Relaxed point defects in SiGe (R-3m)

Each is one defect in a periodic cell, named by the atoms that it adds and removes. Nearby atoms may have rearranged, and its site needn't be the most stable one. Unless it was free, the lattice is the bulk crystal's, which may come from another functional.

One Si vacancy (Ge24Si23, charge -4), loosely relaxed in r2SCAN:
47
Lattice="-7.8472 2.2653 -6.4023 -1.9618 -7.9285 -6.4023 -9.8089 1.1326 6.4023" pbc="T T T"
Si -9.796 -5.655 -12.71
Ge -9.783 -3.4 -8.465
Ge -13.716 -3.421 -8.391
Si -15.699 -4.49 -7.566
Si -11.73 -4.539 -7.592
Si -7.835 -4.521 -7.58
Si -9.773 -1.129 -7.624
Si -9.83 -1.108 -5.273
Si -15.683 -4.558 -5.217
Si -11.774 -4.568 -5.234
Si -3.851 -4.567 -5.244
Si -7.858 -4.535 -5.22
Si -13.727 -1.131 -5.235
Si -5.88 -1.051 -5.246
Ge -1.898 -5.914 -4.587
Ge -9.636 1.236 -4.63
Ge -6.066 1.314 -4.59
Ge -5.855 -5.674 -4.466
Ge -3.942 -2.275 -4.465
Ge -7.841 -2.232 -4.464
Ge -13.728 -5.687 -4.351
Ge -15.691 -2.267 -4.431
Ge -11.751 -2.285 -4.441
Ge -9.812 -5.666 -4.316
Ge -9.811 1.134 -2.086
Ge -5.879 1.159 -2.066
Ge -11.776 -2.303 -1.961
Ge -3.928 -2.264 -1.987
Ge -15.662 -2.246 -1.953
Ge -7.864 -2.24 -1.987
Ge -13.765 1.148 -1.96
Ge -13.486 -5.884 -1.819
Ge -10.003 -5.777 -1.762
Si -13.733 -3.501 -1.194
Si -9.782 -3.424 -1.163
Si -5.893 -3.4 -1.189
Si -11.77 -0.002 -1.202
Si -7.836 0.041 -1.192
Si -3.907 0.033 -1.222
Si -15.784 0.055 -1.196
Si -3.917 -0.032 1.131
Si -9.825 -3.381 1.187
Si -11.771 -0.005 1.153
Si -7.88 0.015 1.166
Ge -5.895 -1.108 1.963
Ge -9.823 -1.122 2.05
Ge -9.877 -0.804 4.581

One Si vacancy (Ge24Si23, charge -3, atomic moments summing to 0.5 μB), loosely relaxed in r2SCAN:
47
Lattice="-7.8472 2.2653 -6.4023 -1.9618 -7.9285 -6.4023 -9.8089 1.1326 6.4023" pbc="T T T"
Si -9.785 -5.648 -12.684
Ge -9.795 -3.425 -8.486
Ge -13.721 -3.415 -8.387
Si -11.736 -4.547 -7.602
Si -7.859 -4.535 -7.577
Si -9.776 -1.145 -7.644
Si -15.686 -4.504 -7.546
Si -3.873 -4.548 -5.253
Si -9.826 -1.126 -5.289
Si -5.875 -1.079 -5.253
Si -15.668 -4.565 -5.194
Si -11.763 -4.565 -5.225
Si -7.872 -4.544 -5.198
Si -13.733 -1.133 -5.236
Ge -9.649 1.228 -4.692
Ge -1.922 -5.881 -4.626
Ge -6.053 1.277 -4.626
Ge -5.861 -5.672 -4.461
Ge -3.926 -2.266 -4.468
Ge -7.841 -2.239 -4.461
Ge -15.698 -2.27 -4.429
Ge -11.757 -2.277 -4.442
Ge -13.7 -5.69 -4.332
Ge -9.83 -5.675 -4.284
Ge -9.791 1.145 -2.122
Ge -5.905 1.161 -2.085
Ge -15.682 -2.258 -1.955
Ge -11.775 -2.293 -1.964
Ge -3.921 -2.261 -1.994
Ge -7.859 -2.247 -1.984
Ge -13.758 1.145 -1.964
Ge -13.492 -5.86 -1.779
Ge -17.705 1.441 -1.78
Ge -9.99 -5.771 -1.699
Si -13.74 -3.478 -1.197
Si -5.888 -3.398 -1.191
Si -15.767 0.035 -1.197
Si -11.752 0.01 -1.226
Si -7.847 0.038 -1.201
Si -3.921 0.039 -1.242
Si -9.786 -3.406 -1.145
Si -11.749 0.009 1.15
Si -3.93 -0.02 1.113
Si -9.824 -3.362 1.207
Si -7.874 0.024 1.176
Ge -5.892 -1.116 1.961
Ge -9.813 -1.095 2.069

One interstitial Ge atom (Ge25Si24, charge +1, atomic moments summing to 0.4 μB), loosely relaxed in r2SCAN:
49
Lattice="-7.8472 2.2653 -6.4023 -1.9618 -7.9285 -6.4023 -9.8089 1.1326 6.4023" pbc="T T T"
Si -9.818 -5.669 -11.601
Ge -13.742 -3.405 -8.308
Ge -9.832 -3.399 -8.334
Si -15.711 -4.553 -7.559
Si -7.885 -4.548 -7.553
Si -9.801 -1.134 -7.556
Si -11.771 -4.542 -7.538
Ge -5.965 -3.425 -5.972
Si -7.991 -4.616 -5.164
Si -3.841 -4.554 -5.192
Si -15.676 -4.548 -5.237
Si -11.787 -4.517 -5.208
Si -13.676 -1.107 -5.247
Si -9.822 -1.117 -5.227
Si -5.857 -1.042 -5.19
Ge -15.646 -2.247 -4.589
Ge -5.879 -5.719 -4.356
Ge -1.888 -5.679 -4.375
Ge -13.724 -5.645 -4.415
Ge -11.755 -2.261 -4.417
Ge -7.891 -2.233 -4.356
Ge -3.83 -2.215 -4.379
Ge -9.792 1.139 -4.397
Ge -5.862 1.208 -4.372
Ge -9.916 -5.731 -4.329
Ge -15.708 -2.274 -2.158
Ge -13.742 -5.68 -1.966
Ge -11.768 -2.255 -1.971
Ge -17.676 1.134 -1.965
Ge -13.723 1.126 -1.974
Ge -9.814 1.132 -1.954
Ge -9.841 -5.684 -1.891
Ge -7.856 -2.273 -1.904
Ge -3.904 -2.255 -1.941
Ge -5.901 1.114 -1.928
Si -13.711 -3.411 -1.193
Si -9.835 -3.403 -1.154
Si -5.859 -3.385 -1.17
Si -15.697 0.025 -1.193
Si -11.758 0.006 -1.167
Si -3.92 0.008 -1.153
Si -7.862 0.003 -1.134
Si -9.809 -3.387 1.167
Si -11.71 0.026 1.162
Si -7.84 -0.031 1.196
Si -3.912 -0.023 1.177
Ge -9.783 -1.146 1.988
Ge -5.868 -1.128 1.984
Si -9.829 1.122 5.281
